Relaxed crystal structures

RaPd2As2 (P4/mmm), relaxed in r2SCAN:
{"group": "P4/mmm", "cell": {"a": 4.409, "c": 6}, "sites": [["Ra", "1a", 0, 0, 0], ["Pd", "2e", 0, 0.5, 0.5], ["As", "2h", 0.5, 0.5, 0.2828]]}

RaPd2Cd2 (I4/mmm), relaxed in r2SCAN:
{"group": "I4/mmm", "cell": {"a": 4.526, "c": 12.049}, "sites": [["Ra", "2a", 0, 0, 0], ["Cd", "4d", 0, 0.5, 0.25], ["Pd", "4e", 0, 0, 0.3859]]}

RaPd2Hg2 (I4/mmm), relaxed in r2SCAN:
{"group": "I4/mmm", "cell": {"a": 4.685, "c": 11.529}, "sites": [["Ra", "2a", 0, 0, 0], ["Hg", "4d", 0, 0.5, 0.25], ["Pd", "4e", 0, 0, 0.3839]]}

Ra2Pd2Hg (Immm), relaxed in r2SCAN:
{"group": "Immm", "cell": {"a": 4.897, "b": 6.077, "c": 9.943}, "sites": [["Hg", "2a", 0, 0, 0], ["Pd", "4h", 0.5, 0.2514, 0], ["Ra", "4j", 0, 0.5, 0.195]]}

AcPd2Cd2 (I4/mmm), relaxed in r2SCAN:
{"group": "I4/mmm", "cell": {"a": 4.258, "c": 12.65}, "sites": [["Ac", "2a", 0, 0, 0], ["Cd", "4d", 0, 0.5, 0.25], ["Pd", "4e", 0, 0, 0.3934]]}

Ra2Pd2Tl (Immm), relaxed in r2SCAN:
{"group": "Immm", "cell": {"a": 4.759, "b": 6.214, "c": 10.285}, "sites": [["Tl", "2a", 0, 0, 0], ["Pd", "4h", 0.5, 0.2649, 0], ["Ra", "4j", 0, 0.5, 0.1957]]}

Ra2Pd2Ag (Immm), relaxed in r2SCAN:
{"group": "Immm", "cell": {"a": 4.883, "b": 5.929, "c": 9.852}, "sites": [["Ag", "2a", 0, 0, 0], ["Pd", "4h", 0.5, 0.2486, 0], ["Ra", "4j", 0, 0.5, 0.1944]]}

Ra2Pd2Ag (Immm), relaxed in PBE:
{"group": "Immm", "cell": {"a": 4.904, "b": 5.995, "c": 9.895}, "sites": [["Ag", "2a", 0, 0, 0], ["Pd", "4h", 0.5, 0.2521, 0], ["Ra", "4j", 0, 0.5, 0.1953]]}

Sr2Pd2Ag (Immm), relaxed in r2SCAN:
{"group": "Immm", "cell": {"a": 4.642, "b": 5.857, "c": 8.979}, "sites": [["Ag", "2a", 0, 0, 0], ["Pd", "4h", 0.5, 0.263, 0], ["Sr", "4j", 0, 0.5, 0.2001]]}
